Relaxed structures from a DFT study of interstitial H near the interface of Al2O3 on Al0.25Ga0.75N(0001)

They can include metastable forms and reference structures, such as a clean host or a free molecule. Learned potentials proposed many of the starting structures, and made any amorphous part.

A periodic cell (Al71Ga56H5N75O79, charge +1), relaxed in r2SCAN:
286
Lattice="11.4785 0 0 -0.4415 11.47 0 -0.3357 -0.4538 23.5157" pbc="T T T"
N 3.492 0.887 0.017
N 5.578 3.177 0.039
N 2.53 3.999 0.124
N 10.951 4.794 0.115
N 7.844 5.493 0.066
N 0.802 10.091 0.062
N 0.357 1.681 0.197
N 8.723 2.398 0.152
N 4.713 6.289 0.199
N 6.921 8.593 0.186
N 6.536 0.164 0.317
N 1.737 7.079 0.275
N 10.042 7.842 0.328
N 3.947 9.33 0.255
N 9.114 10.921 0.331
Al 5.175 1.457 0.726
Ga 2.182 2.178 0.722
Ga 10.477 3.004 0.745
Ga 7.35 3.718 0.684
Ga 4.323 4.464 0.763
Ga 1.221 5.253 0.803
Ga 9.572 5.998 0.806
Ga 6.54 6.762 0.775
Al 3.488 7.572 0.84
Ga 0.357 8.351 0.846
Ga 2.565 10.623 0.757
Ga 10.957 11.338 0.802
Al 8.283 0.718 0.88
Ga 8.668 9.09 0.896
Al 5.666 9.836 0.858
N 5.173 1.388 2.676
N 2.155 2.164 2.701
N 10.517 2.964 2.702
N 7.397 3.72 2.687
N 4.317 4.484 2.728
N 6.524 6.791 2.734
N 3.4 7.554 2.731
N 5.663 9.888 2.748
N 2.555 10.665 2.722
N 10.952 11.366 2.748
N 8.241 0.677 2.761
N 1.241 5.298 2.758
N 9.614 6.006 2.762
N 0.397 8.3 2.79
N 8.727 9.084 2.814
Al 6.504 0.178 3.337
Al 3.445 0.927 3.333
Ga 0.367 1.693 3.345
Ga 8.737 2.471 3.344
Ga 5.639 3.187 3.316
Ga 2.549 3.971 3.336
Ga 7.834 5.494 3.349
Ga 4.754 6.278 3.345
Ga 3.871 9.358 3.338
Ga 10.953 4.74 3.372
Al 1.685 7.039 3.368
Ga 10.073 7.798 3.371
Ga 6.955 8.571 3.395
Ga 0.812 10.108 3.387
Ga 9.168 10.884 3.38
N 6.528 0.168 5.246
N 3.412 0.888 5.26
N 0.319 1.713 5.31
N 8.79 2.468 5.309
N 5.648 3.203 5.287
N 2.549 3.969 5.297
N 10.935 4.695 5.338
N 7.819 5.529 5.308
N 4.801 6.305 5.309
N 1.672 7.025 5.271
N 10.045 7.824 5.327
N 3.847 9.378 5.295
N 0.837 10.114 5.338
N 9.184 10.825 5.337
N 6.998 8.547 5.351
Ga -0.076 -0.095 5.942
Ga 8.303 0.669 5.901
Ga 5.182 1.418 5.895
Ga 2.101 2.186 5.932
Al 10.51 2.949 5.936
Ga 7.422 3.721 5.907
Ga 4.322 4.5 5.881
Ga 1.228 5.247 5.941
Ga 9.613 6.013 5.909
Al 6.54 6.79 5.895
Ga 3.435 7.573 5.903
Ga 0.354 8.315 5.925
Al 8.746 9.07 5.912
Ga 5.643 9.848 5.897
Al 2.56 10.619 5.915
N 4.276 4.488 7.835
N 6.55 6.783 7.786
N 8.773 9.074 7.812
N 2.584 10.596 7.826
N -0.033 -0.067 7.906
N 8.315 0.686 7.866
N 5.172 1.427 7.877
N 2.063 2.22 7.925
N 10.503 2.892 7.853
N 7.443 3.678 7.875
N 1.261 5.216 7.928
N 9.626 5.993 7.858
N 3.443 7.619 7.862
N 0.361 8.302 7.88
N 5.605 9.851 7.854
Ga 6.536 0.166 8.435
Al 8.758 2.429 8.449
Ga 5.634 3.229 8.413
Ga 4.771 6.301 8.392
Ga 6.988 8.587 8.417
Ga 3.391 0.909 8.482
Al 0.329 1.675 8.521
Al 2.577 3.962 8.472
Ga 10.917 4.706 8.494
Ga 7.853 5.502 8.462
Ga 1.693 7.044 8.496
Ga 10.075 7.77 8.495
Al 3.875 9.368 8.464
Ga 0.825 10.076 8.528
Ga 9.225 10.854 8.466
N 8.772 2.434 10.343
N 4.785 6.317 10.315
N 6.687 0.008 10.388
N 5.588 3.316 10.376
N 2.665 3.969 10.403
N 7.826 5.489 10.419
N 10.09 7.721 10.447
N 6.988 8.63 10.354
N 3.885 9.417 10.371
N 9.298 10.818 10.414
N 3.283 0.886 10.483
N 0.258 1.662 10.479
N 10.887 4.678 10.471
N 1.713 7.023 10.476
N 0.892 10.019 10.501
Ga 7.416 3.681 10.938
Ga 1.234 5.208 10.892
H 6.209 0.695 10.968
Al 10.441 2.931 11.044
Al 4.371 4.656 10.984
Ga 6.537 6.826 10.962
Ga 3.5 7.605 10.981
Ga 8.785 9.061 10.99
Al 5.646 9.786 10.987
Ga 8.454 0.62 11.053
Ga 4.676 1.895 11.132
Ga 1.957 2.259 11.088
Ga 0.355 8.238 11.148
Al 2.573 10.573 11.143
Ga 9.553 5.984 11.18
Ga -0.456 11.248 11.179
H 8.339 0.635 12.58
O 4.744 4.8 12.736
O 1.159 5.021 12.719
O 6.621 7.327 12.722
O 5.381 9.889 12.718
O 7.29 3.333 12.763
O 3.886 7.477 12.783
O 9.087 8.949 12.815
O 4.617 2.117 12.94
O 10.369 2.993 12.865
O 2.629 10.804 12.932
O 1.803 2.464 12.99
O 9.016 6.086 13.01
O -0.215 10.726 12.981
O 0.243 7.885 13.053
Al 8.182 7.635 13.563
Al 5.657 3.451 13.678
Al 0.45 3.626 13.692
Al 5.35 8.261 13.708
Al 8.735 2.851 13.752
Al 3.974 6.032 13.829
Al 0.829 6.388 13.802
Al 4.211 10.701 13.816
Al 10.588 9.203 13.952
Al 3.186 2.29 14.103
Al 1.136 11.192 14.21
O 8.641 1.278 14.606
O -0.363 5.299 14.584
O 2.395 6.197 14.665
O 6.98 8.548 14.75
O 5.498 0.426 14.796
Al 9.329 5.686 14.816
O 4.096 3.676 14.867
O 5.113 6.764 14.922
O 4.278 9.295 14.866
O 0.391 0.823 15.035
O 9.622 7.586 14.981
O 3.016 0.784 15.052
O 6.633 2.936 15.115
O 9.003 3.936 15.061
O 0.75 9.678 15.127
O 9.464 10.197 15.104
Al 10.129 0.455 15.257
Al 7.006 1.09 15.438
O 0.916 3.355 15.4
O 7.524 5.848 15.522
Al 7.999 9.546 15.846
Al 6.52 7.232 16.026
Al 7.482 4.146 16.205
Al -0.099 4.75 16.347
Al 4.471 0.78 16.359
Al 2.349 6.389 16.435
O 7.245 11.012 16.398
Al 0.545 1.927 16.547
Al 4.344 3.924 16.622
Al 4.038 9.044 16.562
O 2.515 8.132 16.728
O 10.285 1.298 16.77
O 9.751 5.685 16.802
O 0.718 6.19 16.843
Al 0.989 9.141 16.781
Al 9.664 7.473 16.91
O 6.126 1.336 17.035
O 7.996 8.164 16.973
O 3.814 2.316 17.132
O 5.313 7.952 17.224
O 5.928 4.463 17.257
O 3.251 5.161 17.317
O 10.803 8.799 17.296
O 3.934 10.678 17.286
O -0.202 3.413 17.539
O 8.48 3.713 17.676
Al 7.146 0.293 17.932
O 1.501 1.322 17.977
Al 9.594 2.391 17.955
O 1.563 9.821 18.371
O 8.472 1.111 18.648
Al 9.078 5.256 18.563
Al 3.281 2.255 18.823
O 9.726 7.114 18.848
Al 5.062 7.59 18.95
Al 10.271 9.224 18.973
Al 1.513 -0.068 19.102
Al 5.889 4.564 19.089
O 5.887 10.707 19.084
O 2.102 3.6 19.208
O 8.67 10.026 19.2
Al 4.071 10.58 19.216
O -0.641 10.935 19.182
Al 0.275 3.365 19.333
Al 2.912 5.237 19.259
O 4.639 5.931 19.329
O 1.673 6.574 19.35
O 3.735 8.739 19.255
O 3.393 0.542 19.464
O 10.546 2.07 19.474
O 4.79 3.196 19.534
O 10.648 4.848 19.484
Al 1.937 8.378 19.527
Al 9.834 0.398 19.564
O 7.534 5.136 19.584
Al -0.188 6.581 19.696
Al 7.098 9.611 19.726
O 6.495 8.014 19.805
O 0.108 8.437 19.951
O 1.575 -0.335 21.02
O 6.708 1.99 21.219
O 0.54 3.522 21.217
O 3.027 5.046 21.18
O 3.973 10.536 21.188
O 9.287 0.528 21.29
O 2.041 8.592 21.345
O 3.398 2.208 21.428
Al 5.222 2.848 21.424
O 5.79 4.678 21.411
O 8.93 3.766 21.472
Al 7.59 5.049 21.518
O 10.809 6.286 21.456
O 7.223 9.683 21.497
Al 3.174 0.382 21.553
O 8.014 6.847 21.609
O 4.816 7.565 21.597
O 10.012 9.199 21.621
Al 0.465 9.524 21.628
Al 10.588 4.462 21.716
Al 8.327 2.037 21.77
Al 2.23 3.556 21.757
Al 4.462 5.816 21.843
Al 6.619 7.995 21.755
Al 3.663 8.927 21.904
Al 9.624 7.461 22.017
Al 8.739 10.397 22.028
H 0.019 1.205 22.69
H 6.23 -0.307 22.807
H 1.367 6.645 22.77

A periodic cell (Al71Ga56H5N75O79, charge +1), relaxed in r2SCAN:
286
Lattice="11.4785 0 0 -0.4415 11.47 0 -0.3357 -0.4538 23.5157" pbc="T T T"
N 3.49 0.887 0.017
N 5.577 3.178 0.041
N 2.528 4 0.123
N 10.948 4.796 0.114
N 7.842 5.496 0.068
N 0.8 10.091 0.062
N 0.355 1.683 0.197
N 8.722 2.399 0.154
N 4.711 6.291 0.202
N 6.919 8.594 0.189
N 6.535 0.165 0.321
N 1.734 7.081 0.278
N 10.04 7.844 0.329
N 3.947 9.33 0.256
N 9.113 10.923 0.334
Al 5.173 1.458 0.726
Ga 2.18 2.18 0.72
Ga 10.475 3.007 0.745
Ga 7.348 3.72 0.684
Ga 4.32 4.465 0.763
Ga 1.218 5.255 0.802
Ga 9.57 6 0.808
Ga 6.538 6.763 0.777
Al 3.485 7.573 0.842
Ga 0.354 8.353 0.849
Ga 2.563 10.624 0.756
Ga 10.956 11.34 0.803
Al 8.282 0.721 0.881
Ga 8.665 9.092 0.898
Al 5.664 9.837 0.86
N 5.169 1.392 2.676
N 2.15 2.168 2.7
N 10.514 2.969 2.703
N 7.396 3.726 2.688
N 4.312 4.49 2.726
N 6.521 6.796 2.737
N 3.395 7.557 2.732
N 2.549 10.667 2.721
N 10.949 11.371 2.75
N 8.239 0.683 2.765
N 1.237 5.303 2.758
N 9.61 6.012 2.766
N 0.392 8.305 2.794
N 8.723 9.088 2.817
N 5.659 9.891 2.751
Al 6.5 0.183 3.336
Al 3.438 0.93 3.328
Ga 0.363 1.698 3.347
Ga 8.735 2.479 3.343
Ga 5.636 3.196 3.311
Ga 2.545 3.975 3.336
Ga 4.75 6.282 3.346
Ga 3.864 9.362 3.338
Ga 10.949 4.745 3.374
Ga 7.83 5.501 3.353
Al 1.68 7.043 3.37
Ga 10.068 7.804 3.376
Ga 6.952 8.575 3.397
Ga 0.807 10.113 3.391
Ga 9.166 10.888 3.381
N 6.523 0.176 5.249
N 3.401 0.893 5.251
N 0.311 1.72 5.314
N 8.787 2.479 5.312
N 5.646 3.217 5.277
N 2.544 3.974 5.296
N 10.928 4.703 5.341
N 7.812 5.539 5.314
N 4.796 6.312 5.31
N 1.664 7.032 5.272
N 10.036 7.834 5.333
N 3.837 9.382 5.297
N 0.829 10.123 5.344
N 9.179 10.832 5.343
N 6.993 8.554 5.355
Ga 8.304 0.682 5.887
Ga 5.166 1.437 5.875
Ga 2.096 2.192 5.934
Al 10.508 2.958 5.942
Ga 7.416 3.731 5.911
Ga 4.318 4.506 5.883
Ga 1.223 5.252 5.942
Ga 9.607 6.022 5.912
Al 6.531 6.799 5.904
Ga 3.428 7.574 5.905
Ga 0.348 8.322 5.929
Al 8.738 9.079 5.922
Ga 5.631 9.85 5.888
Al 2.553 10.628 5.919
Ga -0.082 -0.085 5.951
N 5.161 1.446 7.838
N 4.272 4.491 7.832
N 6.537 6.801 7.798
N 8.757 9.093 7.828
N 2.577 10.604 7.83
N -0.048 -0.055 7.92
N 8.319 0.706 7.873
N 2.058 2.227 7.921
N 10.5 2.902 7.864
N 7.443 3.69 7.879
N 1.253 5.222 7.926
N 9.619 6.008 7.861
N 3.435 7.614 7.864
N 0.351 8.312 7.884
N 5.591 9.865 7.851
Ga 6.543 0.196 8.333
Ga 5.628 3.236 8.432
Ga 4.761 6.294 8.409
Ga 6.969 8.606 8.435
Ga 3.385 0.927 8.498
Al 0.333 1.686 8.538
Al 8.759 2.45 8.454
Al 2.573 3.969 8.476
Ga 10.911 4.721 8.499
Ga 7.845 5.52 8.464
Ga 1.68 7.047 8.5
Ga 10.065 7.784 8.502
Al 3.855 9.359 8.462
Ga 0.815 10.086 8.53
Ga 9.216 10.868 8.483
H 5.323 -0.138 9.943
N 4.769 6.281 10.332
N 6.213 0.136 10.387
N 8.764 2.431 10.363
N 5.6 3.283 10.378
N 2.651 3.977 10.391
N 7.82 5.522 10.418
N 6.952 8.676 10.376
N 3.855 9.396 10.375
N 9.214 10.872 10.449
N 3.347 0.892 10.488
N 0.29 1.676 10.495
N 10.869 4.689 10.475
N 1.688 7.022 10.477
N 10.066 7.75 10.453
N 0.851 10.036 10.5
Ga 7.398 3.717 10.928
Ga 1.23 5.197 10.89
Al 4.373 4.578 10.99
Ga 6.507 6.837 10.97
Ga 3.481 7.577 10.984
Ga 8.756 9.081 11.01
Al 5.597 9.789 11.049
Ga 8.373 0.68 11.066
Ga 5.039 1.609 11.094
Ga 2.06 2.237 11.077
Al 10.464 2.936 11.053
Al 2.544 10.588 11.127
Ga -0.037 -0.188 11.19
Ga 9.543 6.003 11.186
Ga 0.34 8.247 11.15
H 7.825 0.493 12.476
O 4.744 4.769 12.748
O 1.163 5 12.718
O 6.6 7.339 12.727
O 7.33 3.364 12.752
O 3.873 7.47 12.785
O 9.066 8.952 12.827
O 5.344 9.886 12.763
O 4.715 2.05 12.888
O 10.389 2.98 12.871
O 2.594 10.774 12.916
O 1.859 2.439 12.992
O 9.003 6.094 13.015
O 0.234 7.873 13.048
O -0.247 10.726 12.987
Al 8.159 7.635 13.57
Al 5.688 3.41 13.654
Al 0.496 3.588 13.683
Al 5.322 8.269 13.73
Al 8.746 2.876 13.772
Al 3.984 6.023 13.816
Al 0.839 6.376 13.794
Al 4.16 10.719 13.855
Al 3.288 2.198 14.025
Al 10.577 9.181 13.963
Al 1.138 11.158 14.197
O 8.677 1.245 14.514
O -0.36 5.329 14.589
O 2.404 6.169 14.662
O 5.541 0.4 14.811
Al 9.34 5.699 14.818
O 6.968 8.55 14.763
O 4.149 3.571 14.857
O 5.108 6.76 14.925
O 4.24 9.291 14.886
O 3.091 0.7 15.002
O 9.612 7.597 14.987
O 0.431 0.803 15.051
O 6.711 2.912 15.084
O 9.042 3.944 15.084
O 0.746 9.646 15.12
O 9.475 10.191 15.112
Al 10.156 0.45 15.227
Al 7.051 1.074 15.419
O 0.881 3.352 15.404
O 7.527 5.844 15.521
Al 8.008 9.542 15.85
Al 6.516 7.226 16.029
Al 7.499 4.139 16.205
Al -0.109 4.741 16.34
Al 4.515 0.763 16.364
Al 2.352 6.362 16.433
O 7.28 11.023 16.398
Al 0.543 1.928 16.549
Al 4.347 3.881 16.607
Al 4.029 9.032 16.582
O 10.272 1.319 16.732
O 2.512 8.108 16.741
O 9.749 5.692 16.814
Al 0.988 9.121 16.779
O 0.728 6.161 16.863
Al 9.657 7.473 16.922
O 6.158 1.346 17.025
O 7.992 8.164 16.982
O 3.818 2.278 17.134
O 5.932 4.433 17.238
O 5.313 7.942 17.229
O 3.261 5.127 17.302
O 10.803 8.791 17.301
O 3.954 10.671 17.301
O -0.204 3.412 17.55
O 8.485 3.711 17.684
Al 7.164 0.297 17.93
O 1.5 1.317 17.976
Al 9.606 2.39 17.953
O 1.567 9.814 18.364
Al 9.079 5.254 18.569
O 8.488 1.11 18.651
Al 3.277 2.243 18.82
O 9.726 7.116 18.862
Al 5.067 7.584 18.955
Al 10.274 9.217 18.98
Al 1.517 -0.077 19.098
Al 5.89 4.552 19.069
O 5.899 10.714 19.086
O 2.105 3.591 19.21
O 8.675 10.023 19.207
Al 4.083 10.579 19.222
O -0.637 10.929 19.18
Al 0.278 3.364 19.337
Al 2.919 5.226 19.253
O 4.644 5.921 19.315
O 3.741 8.737 19.256
O 1.682 6.567 19.355
O 3.393 0.534 19.469
O 10.558 2.061 19.475
O 4.79 3.19 19.529
O 10.645 4.845 19.497
Al 1.943 8.372 19.525
Al 9.842 0.394 19.57
O 7.527 5.135 19.581
Al -0.182 6.578 19.698
Al 7.102 9.611 19.729
O 6.497 8.015 19.809
O 0.116 8.434 19.953
O 1.577 -0.341 21.02
O 6.707 1.987 21.221
O 0.541 3.522 21.22
O 3.033 5.041 21.177
O 3.98 10.534 21.191
O 9.289 0.528 21.295
O 2.046 8.59 21.345
O 3.4 2.206 21.429
Al 5.222 2.848 21.421
O 5.788 4.675 21.418
O 8.927 3.765 21.471
Al 7.586 5.048 21.516
O 10.814 6.289 21.46
O 7.225 9.682 21.5
Al 3.175 0.379 21.55
O 8.014 6.845 21.609
O 4.817 7.56 21.595
O 10.014 9.198 21.62
Al 0.469 9.52 21.627
Al 10.587 4.464 21.712
Al 8.326 2.037 21.77
Al 2.232 3.555 21.756
Al 4.462 5.812 21.848
Al 6.62 7.994 21.756
Al 3.666 8.924 21.906
Al 9.624 7.46 22.017
Al 8.74 10.396 22.03
H 0.014 1.206 22.69
H 6.23 -0.307 22.81
H 1.362 6.649 22.772

A periodic cell (Al71Ga56H5N75O79, net moment 1 μB), relaxed in r2SCAN:
286
Lattice="11.4785 0 0 -0.4415 11.47 0 -0.3357 -0.4538 23.5157" pbc="T T T"
N 3.493 0.886 0.009
N 5.577 3.178 0.028
N 8.722 2.399 0.145
N 2.529 4 0.117
N 10.95 4.797 0.107
N 7.844 5.496 0.058
N 0.801 10.091 0.053
N 0.356 1.683 0.187
N 4.712 6.291 0.193
N 6.92 8.595 0.181
N 6.536 0.165 0.312
N 1.736 7.082 0.269
N 10.042 7.845 0.322
N 3.949 9.33 0.25
N 9.113 10.923 0.327
Al 5.174 1.458 0.721
Ga 2.18 2.179 0.718
Ga 10.477 3.007 0.741
Ga 7.35 3.721 0.681
Ga 4.321 4.466 0.76
Ga 1.22 5.256 0.799
Ga 9.572 6.001 0.805
Ga 6.539 6.763 0.775
Al 3.487 7.573 0.837
Ga 0.356 8.353 0.846
Ga 2.564 10.624 0.753
Ga 10.958 11.341 0.799
Al 8.283 0.721 0.877
Ga 8.667 9.091 0.895
Al 5.666 9.838 0.857
N 5.171 1.392 2.667
N 2.152 2.167 2.693
N 10.516 2.969 2.695
N 7.396 3.727 2.678
N 4.314 4.49 2.718
N 6.522 6.796 2.729
N 3.397 7.557 2.725
N 5.66 9.892 2.744
N 2.551 10.668 2.714
N 10.95 11.371 2.743
N 8.239 0.683 2.757
N 1.238 5.304 2.751
N 9.61 6.012 2.759
N 0.394 8.306 2.787
N 8.725 9.088 2.811
Al 6.502 0.183 3.334
Al 3.44 0.93 3.326
Ga 0.365 1.698 3.346
Ga 8.736 2.48 3.34
Ga 5.638 3.196 3.31
Ga 2.547 3.975 3.335
Ga 4.751 6.282 3.346
Ga 3.866 9.362 3.337
Ga 10.95 4.745 3.373
Ga 7.831 5.501 3.353
Al 1.682 7.043 3.368
Ga 10.07 7.804 3.376
Ga 6.953 8.575 3.396
Ga 0.809 10.113 3.39
Ga 9.167 10.888 3.38
N 6.526 0.175 5.244
N 3.404 0.892 5.246
N 0.313 1.72 5.309
N 8.789 2.48 5.305
N 5.648 3.216 5.272
N 2.547 3.974 5.29
N 10.93 4.703 5.336
N 7.813 5.54 5.311
N 4.798 6.312 5.307
N 1.667 7.033 5.267
N 10.038 7.834 5.33
N 3.839 9.382 5.293
N 0.831 10.123 5.34
N 9.181 10.83 5.338
N 6.995 8.553 5.351
Ga 8.307 0.683 5.886
Ga 5.169 1.437 5.876
Ga 2.099 2.192 5.934
Al 10.509 2.958 5.941
Ga 7.418 3.73 5.913
Ga 4.32 4.506 5.885
Ga 1.225 5.252 5.943
Ga 9.609 6.022 5.915
Al 6.532 6.799 5.905
Ga 3.429 7.574 5.908
Ga 0.35 8.323 5.931
Al 8.739 9.079 5.922
Ga 5.633 9.849 5.889
Al 2.555 10.628 5.919
Ga -0.081 -0.085 5.952
N 5.164 1.446 7.84
N 4.273 4.49 7.834
N 6.537 6.801 7.798
N 8.758 9.093 7.827
N 2.579 10.603 7.828
N -0.046 -0.054 7.92
N 8.324 0.708 7.869
N 2.059 2.228 7.922
N 10.5 2.901 7.86
N 7.444 3.691 7.88
N 1.256 5.221 7.924
N 9.622 6.007 7.862
N 3.436 7.617 7.866
N 0.353 8.312 7.885
N 5.592 9.865 7.853
Ga 6.55 0.196 8.329
Ga 5.63 3.235 8.437
Ga 4.761 6.295 8.412
Ga 6.971 8.606 8.437
Ga 3.387 0.925 8.502
Al 0.333 1.688 8.538
Al 8.76 2.451 8.455
Al 2.574 3.969 8.479
Ga 10.915 4.718 8.501
Ga 7.848 5.52 8.467
Ga 1.681 7.046 8.505
Ga 10.066 7.784 8.506
Al 3.857 9.361 8.465
Ga 0.817 10.088 8.534
Ga 9.218 10.868 8.484
H 5.345 -0.122 9.937
N 4.77 6.282 10.336
N 6.227 0.139 10.405
N 8.763 2.431 10.365
N 5.601 3.283 10.386
N 2.655 3.977 10.396
N 7.821 5.522 10.423
N 6.951 8.675 10.38
N 3.856 9.397 10.38
N 3.35 0.89 10.495
N 0.289 1.679 10.495
N 10.87 4.686 10.48
N 1.688 7.021 10.485
N 10.066 7.749 10.459
N 0.853 10.038 10.508
N 9.214 10.87 10.45
Ga 7.401 3.717 10.93
Ga 1.23 5.194 10.892
Al 4.374 4.579 10.992
Ga 6.509 6.837 10.969
Ga 3.479 7.576 10.988
Ga 8.758 9.081 11.009
Al 5.597 9.789 11.049
Ga 8.362 0.675 11.056
Ga 5.038 1.61 11.105
Ga 2.059 2.236 11.075
Al 10.462 2.933 11.052
Al 2.545 10.589 11.133
Ga -0.038 -0.186 11.193
Ga 9.546 6 11.191
Ga 0.341 8.248 11.155
H 7.844 0.503 12.482
O 1.161 4.998 12.725
O 6.596 7.333 12.733
O 7.331 3.365 12.761
O 4.745 4.771 12.752
O 3.869 7.465 12.794
O 9.061 8.954 12.834
O 5.35 9.874 12.767
O 4.715 2.056 12.902
O 10.39 2.978 12.876
O 2.598 10.779 12.929
O 1.857 2.438 12.999
O 8.994 6.093 13.028
O -0.247 10.723 12.997
O 0.229 7.878 13.064
Al 8.155 7.635 13.569
Al 5.688 3.417 13.655
Al 0.5 3.58 13.681
Al 5.318 8.258 13.729
Al 8.751 2.877 13.769
Al 3.976 6.015 13.822
Al 0.833 6.376 13.794
Al 4.169 10.707 13.85
Al 3.286 2.205 14.03
Al 10.575 9.185 13.96
Al 1.138 11.165 14.2
O 8.669 1.25 14.524
O -0.365 5.338 14.602
O 2.396 6.17 14.672
O 5.532 0.394 14.815
Al 9.333 5.7 14.821
O 6.963 8.545 14.769
O 4.14 3.586 14.863
O 5.103 6.753 14.932
O 4.239 9.285 14.888
O 3.077 0.72 15.021
O 0.423 0.808 15.049
O 9.602 7.598 14.998
O 6.695 2.913 15.095
O 9.035 3.943 15.088
O 0.752 9.66 15.132
O 9.473 10.191 15.118
Al 10.15 0.45 15.225
Al 7.04 1.076 15.419
O 0.874 3.355 15.407
O 7.521 5.841 15.537
Al 8.005 9.539 15.85
Al 6.511 7.224 16.032
Al 7.494 4.136 16.211
Al -0.114 4.738 16.341
Al 4.502 0.764 16.363
Al 2.345 6.359 16.441
O 7.272 11.02 16.396
Al 0.539 1.926 16.546
Al 4.347 3.885 16.612
Al 4.024 9.029 16.582
O 10.267 1.313 16.734
O 2.505 8.105 16.749
O 9.744 5.693 16.823
Al 0.987 9.128 16.784
O 0.728 6.145 16.89
Al 9.652 7.476 16.922
O 6.149 1.341 17.028
O 7.987 8.168 16.991
O 3.817 2.283 17.142
O 5.93 4.431 17.249
O 5.308 7.941 17.232
O 3.264 5.132 17.309
O 10.804 8.788 17.305
O 3.948 10.669 17.3
O -0.213 3.407 17.55
O 8.482 3.708 17.688
Al 7.16 0.294 17.927
O 1.49 1.314 17.974
Al 9.603 2.388 17.952
O 1.569 9.817 18.368
O 8.484 1.107 18.648
Al 9.079 5.253 18.569
Al 3.287 2.248 18.831
O 9.726 7.122 18.867
Al 5.065 7.583 18.957
Al 10.27 9.21 18.984
Al 1.513 -0.074 19.098
Al 5.891 4.553 19.079
O 5.897 10.711 19.082
O 2.104 3.591 19.206
O 8.672 10.024 19.2
Al 4.08 10.578 19.218
O -0.639 10.924 19.182
Al 0.276 3.36 19.333
Al 2.918 5.226 19.252
O 4.644 5.922 19.32
O 3.741 8.737 19.254
O 1.686 6.568 19.361
O 3.393 0.535 19.464
O 10.554 2.058 19.474
O 4.792 3.19 19.534
O 10.647 4.845 19.492
Al 1.944 8.373 19.525
Al 9.839 0.39 19.565
O 7.53 5.138 19.581
Al -0.179 6.576 19.694
Al 7.101 9.609 19.723
O 6.499 8.013 19.805
O 0.12 8.432 19.952
O 1.577 -0.339 21.015
O 6.71 1.988 21.211
O 0.541 3.521 21.213
O 3.034 5.038 21.173
O 3.98 10.534 21.184
O 9.287 0.526 21.288
O 2.048 8.594 21.342
O 3.397 2.205 21.42
Al 5.224 2.847 21.429
O 5.791 4.676 21.409
Al 3.175 0.379 21.549
O 8.93 3.765 21.464
Al 7.589 5.05 21.518
O 10.816 6.288 21.455
O 7.224 9.682 21.494
O 8.016 6.847 21.603
O 4.817 7.561 21.587
O 10.011 9.198 21.608
Al 0.47 9.521 21.624
Al 10.588 4.463 21.71
Al 8.328 2.036 21.766
Al 2.231 3.553 21.754
Al 4.463 5.813 21.842
Al 6.621 7.994 21.754
Al 3.669 8.926 21.904
Al 9.627 7.46 22.012
Al 8.739 10.395 22.026
H 0.016 1.206 22.68
H 6.23 -0.307 22.802
H 1.364 6.648 22.764
